Relaxed point defects in Cu2ZnSnTeSe3 (Cm)

Each is one defect in a periodic cell, named by the atoms that it adds and removes. Nearby atoms may have rearranged, and its site needn't be the most stable one. Unless it was free, the lattice is the bulk crystal's, which may come from another functional.

Zn in place of one Te atom (Cu12Se18Sn6Te5Zn7, charge -2), loosely relaxed in r2SCAN+rVV10:
48
Lattice="8.1798 -4.0639 -5.7755 -8.205 4.0639 -5.7865 8.1924 8.1279 0.0055" pbc="T T T"
Se 8.159 8.04 -10.163
Se 4.148 3.936 -10.048
Zn 2.106 -0.096 -9.023
Zn 2.073 8.037 -8.641
Sn 2.047 3.969 -8.511
Sn 10.253 4.012 -8.483
Zn 6.065 3.951 -8.432
Zn -2.289 4.128 -8.426
Sn 6.384 8.352 -8.153
Se 6.158 -2.03 -7.102
Se 1.939 1.793 -7.14
Se 2.098 6.118 -7.05
Se 10.308 6.209 -7.136
Se 1.876 10.011 -7.118
Se 6.136 2 -7.003
Se 6.158 5.882 -7.025
Se -1.967 6.173 -7.041
Se 10.244 1.934 -6.909
Se -2.395 2.875 -6.345
Cu 4.006 1.856 -5.867
Cu -4.065 6.339 -5.933
Cu 3.834 9.808 -5.867
Cu 8.14 -2.209 -5.757
Cu 4.127 -2.002 -5.798
Cu 8.26 5.92 -5.845
Cu -0.112 10.196 -5.755
Cu 8.144 2.024 -5.699
Cu -0.077 2.178 -5.725
Cu 0.097 5.938 -5.729
Cu 4.146 6.125 -5.743
Cu 12.313 1.874 -5.62
Zn -4.168 3.977 -4.754
Te 8.039 8.079 -4.467
Se 4.141 -0.051 -4.352
Te 4.008 3.96 -4.374
Se 8.347 4.009 -4.369
Te -0.109 8.065 -4.379
Te 7.982 -0.103 -4.308
Te 12.39 4.046 -4.307
Se 4.121 8.064 -4.3
Se 0.281 4.053 -4.241
Sn -2.092 4.111 -3.038
Sn 6.268 4.155 -2.851
Sn 2.063 -0.044 -2.819
Zn 6.058 8.19 -2.718
Zn 2.059 4.039 -2.629
Se 6.075 6.187 -1.263
Se 2.056 2.009 -1.18

Zn in place of one Te atom (Cu12Se18Sn6Te5Zn7, charge -4), relaxed in r2SCAN+rVV10:
48
Lattice="8.1798 -4.0639 -5.7755 -8.205 4.0639 -5.7865 8.1924 8.1279 0.0055" pbc="T T T"
Se 0.052 -0.022 -10.2
Se 4.072 4.08 -9.977
Zn 2.304 -0.067 -9.143
Sn 6.202 8.043 -8.627
Zn 6.042 3.996 -8.507
Zn -2.187 3.968 -8.432
Sn 10.192 4.08 -8.403
Sn 2.111 3.966 -8.079
Se 10.275 6.492 -7.173
Se 2.145 1.36 -7.058
Se 1.978 10.13 -7.071
Se 6.123 -1.946 -7.033
Se 10.236 1.797 -6.981
Se -2.005 1.939 -7.006
Se 6.212 2.055 -7.019
Se 6.086 6.013 -7.04
Se 1.922 6.438 -6.943
Se -2.367 5.286 -6.409
Cu 8.225 6.087 -5.926
Cu 4.04 9.894 -5.945
Cu 4.047 -1.883 -5.817
Cu 4.116 1.934 -5.792
Cu 0.157 1.995 -5.815
Cu -4.304 6.48 -5.81
Cu -0.114 10.23 -5.84
Cu 12.272 1.862 -5.734
Cu 8.233 2.098 -5.707
Cu 4.03 6.261 -5.714
Cu 8.071 -2.027 -5.634
Cu -0.083 5.839 -5.646
Zn -4.014 4.082 -4.896
Se 8.299 4.17 -4.501
Te 4.175 4.064 -4.371
Te 12.149 4.089 -4.449
Te -0.201 8.09 -4.448
Se 4.207 -0.007 -4.269
Se 0.264 3.882 -4.32
Te 8.016 8.074 -4.321
Se 4.136 8.225 -4.278
Te 8.125 0.063 -4.169
Sn -2.077 4.121 -3.007
Sn 2.095 0.045 -2.787
Zn 2.124 4.023 -2.794
Zn 10.069 4.099 -2.847
Zn 5.979 8.268 -2.66
Sn 6.437 3.854 -2.526
Se 6.053 6.261 -1.324
Se 1.92 2.109 -1.206

Zn in place of one Cu atom (Cu11Se18Sn6Te6Zn7, charge +1), loosely relaxed in r2SCAN+rVV10:
48
Lattice="8.1798 -4.0639 -5.7755 -8.205 4.0639 -5.7865 8.1924 8.1279 0.0055" pbc="T T T"
Se 4.174 4.059 -10.139
Se 8.259 8.067 -10.108
Sn 6.214 0.051 -8.598
Sn 2.147 4.06 -8.555
Sn 10.291 4.07 -8.579
Zn 1.941 8.109 -8.553
Sn 6.153 8.138 -8.559
Zn 1.992 0.004 -8.524
Zn -2.195 4.06 -8.513
Zn 6.053 4.078 -8.541
Se 6.103 -2.091 -7.076
Se 2.039 10.079 -7.051
Se 2.028 1.965 -7.041
Se 10.23 1.976 -7.042
Se -2.065 2.104 -7.032
Se 6.122 2.114 -7.034
Se -2.067 6.036 -7.045
Se 6.132 6.041 -7.05
Se 2.029 6.157 -7.042
Se 10.234 6.165 -7.038
Zn 8.192 -2.143 -5.759
Cu 4.079 -1.917 -5.761
Cu 4.082 1.928 -5.786
Cu 12.282 1.914 -5.783
Cu -0.01 2.151 -5.787
Cu 8.18 2.176 -5.816
Cu -0.013 5.991 -5.786
Cu 8.185 5.98 -5.793
Cu -4.092 6.202 -5.762
Cu 4.087 6.21 -5.798
Cu 4.082 10.031 -5.781
Cu -0.005 10.244 -5.82
Se 4.171 0.004 -4.354
Te 8.073 0.057 -4.382
Te -4.194 4.042 -4.433
Se 0.087 4.062 -4.364
Te 3.993 4.065 -4.429
Se 8.268 4.062 -4.356
Te 12.177 4.052 -4.427
Te -0.101 8.122 -4.424
Se 4.174 8.111 -4.352
Te 8.08 8.121 -4.439
Sn 2.098 -0.049 -2.826
Zn 1.967 4.105 -2.78
Sn 6.207 4.059 -2.805
Zn 6.062 8.086 -2.779
Se 2.083 2.093 -1.3
Se 6.14 6.153 -1.263

Zn in place of one Sn atom (Cu12Se18Sn5Te6Zn7, charge -2), relaxed in r2SCAN+rVV10:
48
Lattice="8.1798 -4.0639 -5.7755 -8.205 4.0639 -5.7865 8.1924 8.1279 0.0055" pbc="T T T"
Se 4.176 4.051 -10.136
Se 8.145 8.122 -10.07
Zn 1.84 -0.012 -8.595
Sn 6.182 -0.002 -8.587
Sn 2.106 4.067 -8.587
Sn 10.296 4.075 -8.569
Zn 2.048 8.123 -8.6
Zn 6.223 8.114 -8.558
Zn -2.151 3.959 -8.515
Zn 6.055 4.157 -8.492
Se -2.067 1.999 -7.133
Se 2.024 1.963 -7.062
Se 6.136 2.106 -7.056
Se -2.077 6.008 -7.076
Se 6.134 6.116 -7.108
Se 6.129 -2.093 -7.042
Se 10.234 1.963 -7.048
Se 2.03 6.159 -7.044
Se 10.224 6.17 -7.038
Se 2.022 10.084 -7.048
Cu 4.078 -1.963 -5.759
Cu 4.083 1.926 -5.796
Cu -0.059 2.131 -5.844
Cu 8.187 2.151 -5.78
Cu -0.026 5.971 -5.787
Cu 8.148 5.968 -5.814
Cu -4.112 6.188 -5.782
Cu 4.119 6.216 -5.824
Cu 4.119 10.052 -5.827
Cu 8.177 -2.178 -5.736
Cu 12.274 1.965 -5.736
Cu -0.007 10.304 -5.747
Se 4.176 -0.007 -4.366
Te 8.088 -0.001 -4.421
Te -4.23 4.035 -4.415
Se 0.072 4.029 -4.361
Te 3.992 4.07 -4.423
Te -0.102 8.114 -4.424
Se 4.174 8.123 -4.361
Te 8.093 8.115 -4.436
Se 8.293 4.06 -4.34
Te 12.318 4.064 -4.328
Sn 2.115 -0.017 -2.801
Zn 1.96 4.052 -2.763
Sn 6.223 4.065 -2.8
Zn 6.062 8.119 -2.76
Se 2.034 2.091 -1.263
Se 6.14 6.157 -1.246

Sn in place of one Se atom (Cu12Se17Sn7Te6Zn6, charge -2), relaxed in r2SCAN+rVV10:
48
Lattice="8.1798 -4.0639 -5.7755 -8.205 4.0639 -5.7865 8.1924 8.1279 0.0055" pbc="T T T"
Se 8.245 8.072 -10.158
Se 4.165 4.025 -10.145
Zn 1.88 -0.05 -8.551
Sn 6.214 -0.02 -8.585
Sn 2.075 4.046 -8.621
Zn 6.05 4.009 -8.573
Zn -2.239 4.093 -8.552
Zn 2.002 8.075 -8.581
Sn 10.34 3.952 -8.518
Sn 6.229 8.207 -8.444
Se 6.126 -2.118 -7.067
Se 2.128 1.958 -7.093
Se 6.123 5.929 -7.103
Se -2.049 6.095 -7.121
Se 2.044 6.129 -7.073
Se 6.164 2.075 -7.049
Se 10.225 6.153 -7.048
Se 1.922 9.961 -7.02
Se 10.206 1.846 -6.915
Sn -2.049 2.235 -6.75
Cu -4.094 6.205 -5.853
Cu 8.181 -2.179 -5.787
Cu 4.082 -1.941 -5.776
Cu 12.295 1.9 -5.769
Cu 4.137 1.96 -5.799
Cu 0.221 2.289 -5.756
Cu -0.009 6.014 -5.818
Cu 8.153 6.031 -5.793
Cu 4.115 6.221 -5.803
Cu -0.109 10.249 -5.8
Cu 8.149 2.123 -5.724
Cu 3.886 10.107 -5.749
Te -0.117 0.115 -4.54
Te 8.024 -0.05 -4.41
Se 4.156 0.016 -4.403
Te 12.241 4.029 -4.407
Te -4.229 4.115 -4.391
Te 3.992 4.081 -4.411
Se 8.296 4.087 -4.369
Te -0.095 8.121 -4.408
Se 4.161 8.187 -4.447
Se 0.158 4.146 -4.283
Zn 6.05 8.183 -2.879
Sn 2.068 -0.135 -2.829
Sn 6.233 4.147 -2.812
Zn 2.014 4.032 -2.677
Se 2.041 2.017 -1.293
Se 6.093 6.263 -1.321

Sn in place of one Se atom (Cu12Se17Sn7Te6Zn6, charge -1, atomic moments summing to 0.6 μB), loosely relaxed in r2SCAN+rVV10:
48
Lattice="8.1798 -4.0639 -5.7755 -8.205 4.0639 -5.7865 8.1924 8.1279 0.0055" pbc="T T T"
Se 4.167 4.031 -10.165
Se 8.221 8.066 -10.154
Zn 1.866 -0.052 -8.566
Sn 6.207 -0.015 -8.561
Zn 6.041 4.024 -8.576
Zn -2.232 4.095 -8.566
Sn 2.084 4.058 -8.636
Zn 1.994 8.075 -8.591
Sn 10.272 4.011 -8.539
Sn 6.192 8.207 -8.469
Se 6.128 -2.115 -7.054
Se 2.076 1.959 -7.107
Se 6.15 2.088 -7.05
Se 6.115 5.941 -7.105
Se -2.052 6.105 -7.139
Se 2.041 6.13 -7.077
Se 10.209 1.923 -6.99
Se 10.233 6.153 -7.046
Se 2.023 9.981 -7.032
Sn -2.039 2.254 -6.755
Cu -4.089 6.217 -5.875
Cu 8.182 -2.18 -5.775
Cu 4.087 -1.948 -5.77
Cu 4.104 1.949 -5.818
Cu 12.291 1.893 -5.805
Cu -0.013 6.015 -5.848
Cu 8.153 6.022 -5.812
Cu 4.103 6.195 -5.81
Cu -0.028 10.236 -5.811
Cu 8.163 2.128 -5.745
Cu 0.237 2.268 -5.659
Cu 3.888 10.068 -5.599
Te -0.111 0.068 -4.501
Se 4.155 0.015 -4.417
Te 8.043 -0.036 -4.429
Te 12.228 4.012 -4.428
Te -4.214 4.133 -4.393
Te 3.982 4.066 -4.416
Se 8.291 4.087 -4.377
Te -0.098 8.108 -4.426
Se 4.142 8.091 -4.35
Se 0.129 4.171 -4.284
Sn 2.093 -0.104 -2.823
Sn 6.225 4.146 -2.832
Zn 6.068 8.16 -2.821
Zn 2.01 4.036 -2.696
Se 2.032 2.038 -1.283
Se 6.141 6.229 -1.293

Sn in place of one Te atom (Cu12Se18Sn7Te5Zn6, charge -2), loosely relaxed in r2SCAN+rVV10:
48
Lattice="8.1798 -4.0639 -5.7755 -8.205 4.0639 -5.7865 8.1924 8.1279 0.0055" pbc="T T T"
Se 0.15 -0.064 -10.241
Se 4.132 4.102 -10.095
Zn 2.106 -0.027 -8.703
Zn 2.004 8.119 -8.657
Sn 2.067 4.047 -8.542
Zn 6.041 4.027 -8.497
Sn 10.271 4.07 -8.526
Sn 6.381 8.276 -8.519
Zn -2.214 4.082 -8.391
Se 6.176 -2.037 -7.066
Se 1.983 1.92 -7.067
Se 6.132 2.041 -7.078
Se 6.144 6.038 -7.096
Se 2.017 6.194 -7.073
Se 10.284 6.2 -7.053
Se 1.981 10.047 -7.11
Se 10.216 1.956 -7.013
Se -2.131 6.101 -6.981
Se -2.241 2.199 -6.805
Cu 8.203 6.033 -5.862
Cu 8.188 -2.141 -5.756
Cu 4.138 -1.908 -5.782
Cu 4.075 1.891 -5.83
Cu 12.263 1.95 -5.756
Cu 8.142 2.071 -5.766
Cu -0.051 2.187 -5.753
Cu -0.033 5.985 -5.797
Cu 4.096 6.158 -5.84
Cu -4.157 6.302 -5.78
Cu -0.06 10.217 -5.84
Cu 3.912 9.902 -5.68
Sn -4.206 4.078 -4.7
Se 8.37 4.076 -4.488
Te 4.045 4.024 -4.431
Te 12.315 4.09 -4.381
Te -0.111 8.117 -4.411
Te 8.081 8.129 -4.417
Se 4.181 0 -4.321
Te 8.017 -0.029 -4.331
Se 0.176 4.093 -4.334
Se 4.158 8.012 -4.289
Sn -2.085 4.05 -3.009
Sn 6.332 4.048 -2.864
Sn 2.107 0.019 -2.784
Zn 2.026 4.102 -2.782
Zn 6.078 8.164 -2.698
Se 2.021 2.158 -1.283
Se 6.102 6.146 -1.293

Sn in place of one Te atom (Cu12Se18Sn7Te5Zn6, charge -1, atomic moments summing to 0.6 μB), loosely relaxed in r2SCAN+rVV10:
48
Lattice="8.1798 -4.0639 -5.7755 -8.205 4.0639 -5.7865 8.1924 8.1279 0.0055" pbc="T T T"
Se 0.089 -0.023 -10.144
Se 4.165 4.018 -10.096
Zn 2.097 0.046 -8.623
Zn 1.949 8.092 -8.596
Sn 6.242 8.139 -8.593
Sn 2.09 4.045 -8.536
Zn 6.066 4.018 -8.489
Zn -2.165 4.06 -8.507
Sn 10.292 4.086 -8.54
Se 6.158 -2.049 -7.06
Se 6.131 6.027 -7.058
Se 1.972 10.057 -7.095
Se 2.004 1.962 -7.012
Se 10.245 1.968 -7.026
Se -2.09 2.089 -7.021
Se 6.155 2.059 -7.046
Se -2.056 6.051 -7.038
Se 2.039 6.175 -7.042
Se 10.254 6.192 -7.037
Cu -4.119 6.295 -5.887
Cu 4.03 9.97 -5.877
Cu 8.177 -2.159 -5.769
Cu 4.123 -1.908 -5.792
Cu 4.095 1.945 -5.807
Cu 8.19 2.111 -5.781
Cu -0.038 2.176 -5.75
Cu -0.001 5.967 -5.763
Cu 8.2 6.011 -5.813
Cu 4.099 6.242 -5.77
Cu -0.043 10.262 -5.778
Cu 12.283 1.891 -5.722
Sn -4.298 4.055 -4.67
Se 4.184 0.01 -4.353
Te 8.08 -0.016 -4.392
Te 4.028 4.07 -4.41
Se 8.291 4.064 -4.406
Te 12.211 4.072 -4.417
Te -0.101 8.119 -4.41
Te 8.072 8.129 -4.41
Se 0.112 4.07 -4.306
Se 4.178 8.153 -4.323
Sn -2.139 4.076 -2.959
Sn 2.117 -0.004 -2.808
Zn 1.986 4.093 -2.775
Sn 6.255 4.075 -2.82
Zn 6.07 8.162 -2.701
Se 2.023 2.114 -1.283
Se 6.119 6.155 -1.255

Sn in place of one Cu atom (Cu11Se18Sn7Te6Zn6, charge +3), loosely relaxed in r2SCAN+rVV10:
48
Lattice="8.1798 -4.0639 -5.7755 -8.205 4.0639 -5.7865 8.1924 8.1279 0.0055" pbc="T T T"
Se 4.183 4.065 -10.142
Se 8.251 7.922 -10.078
Sn 6.205 0.145 -8.649
Sn 10.305 4.077 -8.585
Zn 2.043 -0.006 -8.483
Zn -2.258 4.063 -8.469
Sn 2.227 4.077 -8.489
Zn 6.056 4.089 -8.541
Zn 1.949 8.093 -8.542
Sn 6.079 8.118 -8.5
Se 6.006 -2.09 -7.154
Se 2.009 1.957 -7.038
Se 10.246 1.994 -7.041
Se -2.047 2.109 -7.031
Se 6.102 2.136 -7.025
Se -2.065 6.04 -7.025
Se 6.126 6.016 -7.014
Se 2.029 6.167 -7.007
Se 10.231 6.153 -7.023
Se 2.058 10.06 -7.048
Cu 8.183 2.254 -5.884
Cu -0.008 10.186 -5.88
Cu 4.065 1.922 -5.8
Cu 12.283 1.908 -5.78
Cu -0.011 2.162 -5.784
Cu -0.013 5.992 -5.777
Cu 8.187 5.965 -5.781
Cu 4.087 6.206 -5.778
Cu 4.102 10.019 -5.801
Sn 8.191 -2.097 -5.725
Cu 4.063 -1.93 -5.743
Cu -4.075 6.2 -5.737
Te 8.07 8.125 -4.462
Se 4.188 0.006 -4.373
Te -4.207 4.022 -4.449
Te 3.989 4.047 -4.436
Te 12.166 4.037 -4.432
Se 0.089 4.061 -4.371
Te -0.104 8.12 -4.421
Se 4.17 8.116 -4.366
Te 8.101 0.252 -4.287
Se 8.271 4.062 -4.335
Sn 2.1 -0.139 -2.891
Sn 6.195 4.05 -2.805
Zn 1.963 4.194 -2.82
Zn 6.056 7.997 -2.824
Se 2.183 2.1 -1.372
Se 6.127 6.133 -1.264

Sn in place of one Cu atom (Cu11Se18Sn7Te6Zn6, charge +1), loosely relaxed in r2SCAN+rVV10:
48
Lattice="8.1798 -4.0639 -5.7755 -8.205 4.0639 -5.7865 8.1924 8.1279 0.0055" pbc="T T T"
Se 4.224 4.093 -10.13
Se 8.262 7.815 -9.689
Sn 6.143 0.156 -8.665
Zn -2.075 4.032 -8.602
Sn 2.12 4.04 -8.641
Sn 10.261 4.124 -8.554
Zn 1.931 8.145 -8.55
Zn 6.097 4.13 -8.523
Sn 6.096 8.128 -8.372
Zn 2.088 0.008 -8.33
Se 5.751 -1.972 -7.242
Se -1.95 6.003 -7.108
Se 2.003 6.138 -7.109
Se 2.035 10.146 -7.07
Se 2.037 2.034 -6.99
Se 10.238 2.023 -7.025
Se -2.085 2.171 -6.982
Se 6.147 2.156 -7.039
Se 6.068 6.004 -6.929
Se 10.166 6.138 -6.918
Sn 8.177 -2.877 -6.205
Cu 12.291 1.935 -5.779
Cu 4.115 1.973 -5.798
Cu 8.185 2.033 -5.769
Cu -0.022 2.167 -5.776
Cu 0.035 5.982 -5.772
Cu 3.979 6.218 -5.795
Cu -3.908 6.273 -5.778
Cu -0.026 10.32 -5.821
Cu 8.113 5.979 -5.683
Cu 4.043 10.111 -5.75
Cu 3.963 -1.934 -5.641
Te 8.12 -0.226 -4.553
Te -0.09 8.125 -4.454
Se 4.248 0.038 -4.401
Se 8.269 3.986 -4.362
Te 12.217 4.042 -4.363
Te -4.291 4.142 -4.449
Te 4.015 4.095 -4.433
Se 4.094 8.141 -4.406
Te 8.094 8.159 -4.398
Se 0.073 4.073 -4.342
Sn 2.21 0.029 -2.875
Sn 6.215 4.073 -2.802
Zn 1.984 4.219 -2.822
Zn 5.969 8.134 -2.84
Se 2.392 2.225 -1.445
Se 6.127 6.206 -1.283

Sn in place of one Cu atom (Cu11Se18Sn7Te6Zn6, charge +2, atomic moments summing to 0.7 μB), loosely relaxed in r2SCAN+rVV10:
48
Lattice="8.1798 -4.0639 -5.7755 -8.205 4.0639 -5.7865 8.1924 8.1279 0.0055" pbc="T T T"
Se 4.21 4.08 -10.131
Se 8.241 7.857 -9.858
Sn 6.16 0.148 -8.675
Sn 2.188 4.056 -8.552
Sn 10.276 4.096 -8.578
Zn -2.178 4.044 -8.517
Zn 6.083 4.098 -8.527
Zn 1.928 8.132 -8.54
Zn 2.047 -0.002 -8.403
Sn 6.077 8.111 -8.432
Se 5.841 -2.027 -7.224
Se -1.999 6.024 -7.064
Se 2.024 6.154 -7.056
Se 2.03 1.99 -7.004
Se 10.25 2.003 -7.045
Se -2.076 2.127 -7
Se 6.124 2.131 -7.035
Se 6.096 6.001 -6.97
Se 10.183 6.138 -6.975
Se 2.029 10.113 -7.05
Sn 8.223 -2.375 -5.941
Cu 8.191 2.169 -5.851
Cu 4.097 1.937 -5.785
Cu 12.29 1.919 -5.781
Cu -0.017 2.142 -5.786
Cu 0.018 5.969 -5.789
Cu 4.035 6.218 -5.787
Cu 4.06 10.058 -5.774
Cu -0.02 10.239 -5.821
Cu 4.002 -1.944 -5.705
Cu 8.145 5.971 -5.728
Cu -3.981 6.235 -5.746
Te 4.015 4.074 -4.451
Se 4.223 0.003 -4.388
Te 8.106 0.041 -4.408
Se 0.074 4.05 -4.368
Te 12.18 4.033 -4.394
Te -4.264 4.077 -4.449
Te -0.1 8.096 -4.437
Se 4.13 8.124 -4.383
Te 8.081 8.136 -4.415
Se 8.267 4.025 -4.347
Sn 2.153 -0.052 -2.882
Zn 1.978 4.228 -2.859
Sn 6.208 4.072 -2.796
Zn 6.007 8.069 -2.823
Se 2.377 2.19 -1.472
Se 6.136 6.179 -1.263

Sn in place of one Zn atom (Cu12Se18Sn7Te6Zn5, charge +2), loosely relaxed in r2SCAN+rVV10:
48
Lattice="8.1798 -4.0639 -5.7755 -8.205 4.0639 -5.7865 8.1924 8.1279 0.0055" pbc="T T T"
Se 8.123 8.106 -10.237
Se 4.18 4.043 -10.131
Sn 1.93 0.023 -8.558
Zn -2.144 4.092 -8.552
Sn 2.11 4.178 -8.614
Sn 6.283 0.017 -8.503
Zn 6.052 4.071 -8.533
Zn 1.922 8.147 -8.543
Sn 6.092 8.139 -8.531
Se -2.047 6.043 -7.057
Se 2.047 10.108 -7.057
Se 6.118 -2.104 -7.038
Se 10.224 1.942 -7.035
Se -2.038 2.126 -7.047
Se 6.136 2.121 -7.019
Se 6.13 6.034 -7.04
Se 10.236 6.077 -6.974
Se 2.037 6.208 -7.022
Se 2.06 2.085 -6.95
Cu 8.185 -2.115 -5.813
Cu 12.278 1.884 -5.793
Cu 8.189 2.127 -5.78
Cu -0.004 6 -5.787
Cu 8.157 5.977 -5.755
Cu -4.095 6.238 -5.828
Cu 4.094 6.234 -5.791
Cu 4.1 10.013 -5.82
Cu -0.009 10.226 -5.842
Cu 4.106 -1.928 -5.742
Cu 4.127 1.946 -5.732
Cu -0.021 2.149 -5.744
Te -4.093 4.056 -4.514
Te 8.09 -0.011 -4.414
Se 8.266 4.041 -4.361
Te 12.14 4.025 -4.445
Se 0.088 4.079 -4.361
Te 3.986 4.1 -4.417
Te -0.11 8.129 -4.423
Se 4.199 8.132 -4.354
Te 8.09 8.121 -4.411
Se 4.182 -0.002 -4.347
Sn 2.123 8.033 -2.853
Sn 2.118 0.006 -2.807
Zn 1.968 4.042 -2.758
Sn 6.212 4.065 -2.81
Zn 6.068 8.118 -2.752
Se 2.053 2.089 -1.266
Se 6.131 6.153 -1.27

Sn in place of one Zn atom (Cu12Se18Sn7Te6Zn5, charge +1, atomic moments summing to 0.7 μB), loosely relaxed in r2SCAN+rVV10:
48
Lattice="8.1798 -4.0639 -5.7755 -8.205 4.0639 -5.7865 8.1924 8.1279 0.0055" pbc="T T T"
Se 8.085 8.132 -10.331
Se 4.184 4.049 -10.123
Sn 6.226 0.041 -8.558
Sn 2.122 4.225 -8.592
Sn 6.139 8.121 -8.579
Zn 1.931 8.177 -8.555
Zn -2.138 4.078 -8.543
Zn 6.058 4.074 -8.527
Sn 1.835 0.016 -8.436
Se 6.114 -2.08 -7.09
Se -2.052 2.097 -7.061
Se 2.045 10.122 -7.063
Se 10.223 1.879 -7.03
Se 6.147 2.12 -7.026
Se -2.055 6.034 -7.045
Se 6.142 6.038 -7.041
Se 2.034 6.264 -7.024
Se 2.087 2.255 -6.889
Se 10.263 5.895 -6.897
Cu 8.174 -2.083 -5.873
Cu 12.275 1.889 -5.783
Cu 8.195 2.117 -5.771
Cu -0.038 2.164 -5.776
Cu -0.002 6.003 -5.78
Cu 8.159 5.954 -5.752
Cu -4.109 6.236 -5.814
Cu 4.095 6.239 -5.8
Cu 4.091 10.019 -5.809
Cu -0.015 10.215 -5.849
Cu 4.147 -1.947 -5.74
Cu 4.162 1.942 -5.717
Te -4.151 4.059 -4.492
Se 4.192 -0.014 -4.357
Te 8.099 -0.019 -4.405
Te 12.161 4.021 -4.42
Se 0.068 4.079 -4.359
Te 4.015 4.105 -4.416
Te -0.099 8.13 -4.411
Se 4.194 8.13 -4.351
Te 8.108 8.125 -4.448
Se 8.253 4.027 -4.34
Sn 2.123 0.007 -2.821
Zn 1.967 4.028 -2.789
Sn 6.206 4.061 -2.787
Sn 2.136 7.987 -2.818
Zn 6.083 8.119 -2.777
Se 2.06 2.091 -1.288
Se 6.128 6.16 -1.277

Cu in place of one Zn atom (Cu25Se36Sn12Te12Zn11, charge -1), relaxed in r2SCAN+rVV10:
96
Lattice="12.3012 0 5.7892 -0.0252 -8.1279 -11.5619 -0.0252 8.1279 -11.5619" pbc="T T T"
Se 0.104 0.002 -21.694
Sn 6.145 -0.004 -20.184
Cu 1.908 0.003 -20.088
Se 2.002 -1.915 -18.638
Se 1.998 1.917 -18.628
Cu -0.012 -2.141 -17.372
Cu 4.035 -1.913 -17.37
Cu 4.036 1.917 -17.372
Cu -0.021 2.147 -17.371
Te 8.061 0.001 -15.979
Se 0.066 -4.05 -15.924
Se 4.161 0.002 -15.927
Se 0.066 4.056 -15.924
Sn 6.201 -4.084 -14.355
Sn 2.097 -0.002 -14.372
Sn 10.337 -0.002 -14.403
Sn 6.199 4.075 -14.36
Zn 1.947 -4.065 -14.325
Zn 6.035 0.002 -14.328
Zn 1.948 4.07 -14.327
Se 2.004 -6.032 -12.827
Se 2.012 -2.097 -12.826
Se 10.218 -2.084 -12.833
Se 6.11 -1.973 -12.835
Se 6.109 1.969 -12.829
Se 2.012 2.095 -12.835
Se 10.215 2.083 -12.84
Se 2.012 6.027 -12.822
Cu 4.071 -2.15 -11.569
Cu 8.172 -1.911 -11.583
Cu -0.024 1.927 -11.564
Cu 8.175 1.921 -11.582
Cu 4.065 2.153 -11.569
Cu 4.052 -6.014 -11.536
Cu 4.069 6.014 -11.546
Te 8.079 -4.052 -10.21
Te 3.987 0 -10.214
Te 12.17 0.001 -10.213
Te 8.079 4.058 -10.208
Se 4.159 -4.065 -10.134
Se 0.079 0.004 -10.14
Se 8.27 0.004 -10.142
Se 4.16 4.069 -10.136
Zn 6.041 -4.069 -8.551
Sn 10.304 -4.075 -8.575
Sn 6.209 -0.002 -8.578
Sn 10.305 4.07 -8.575
Sn 2.11 -4.108 -8.541
Zn 1.961 0.002 -8.542
Zn 10.151 0.006 -8.545
Sn 2.115 4.099 -8.539
Zn 6.042 4.074 -8.549
Se 6.116 -6.041 -7.065
Se 2.021 -1.962 -7.057
Se 10.221 -1.966 -7.051
Se 6.12 6.036 -7.056
Se 10.212 -6.163 -7.029
Se 6.122 -2.102 -7.044
Se 2.022 1.954 -7.047
Se 10.222 1.967 -7.041
Se 6.123 2.098 -7.05
Se 10.218 6.16 -7.034
Cu 12.262 -6.222 -5.765
Cu 8.157 -5.994 -5.789
Cu 8.181 -2.139 -5.784
Cu 4.073 -1.916 -5.79
Cu 12.27 -1.919 -5.773
Cu 4.08 1.923 -5.788
Cu 8.178 2.149 -5.783
Cu 8.167 5.998 -5.789
Cu 12.269 6.226 -5.764
Te 3.997 -4.071 -4.437
Se 8.285 -4.068 -4.364
Te 12.206 -4.065 -4.414
Se 4.188 0.002 -4.356
Te 8.095 0.003 -4.419
Te 3.998 4.075 -4.432
Se 8.287 4.074 -4.359
Te 12.208 4.067 -4.411
Zn 10.169 -4.081 -2.77
Sn 2.124 -0.002 -2.794
Zn 6.062 0.005 -2.757
Sn 10.322 -0.004 -2.786
Zn 10.171 4.085 -2.765
Se 10.231 -2.112 -1.262
Se 6.127 -1.96 -1.257
Se 10.231 2.106 -1.268
Se 6.123 1.955 -1.24
Cu 12.286 -2.146 0.007
Cu 8.187 -1.92 0
Cu 8.191 1.926 0.001
Cu 12.281 2.148 0.01
Te 3.931 -0.004 1.397
Se 8.305 0.002 1.43
Te 12.198 -0.001 1.372
Zn 10.167 0.001 3.038
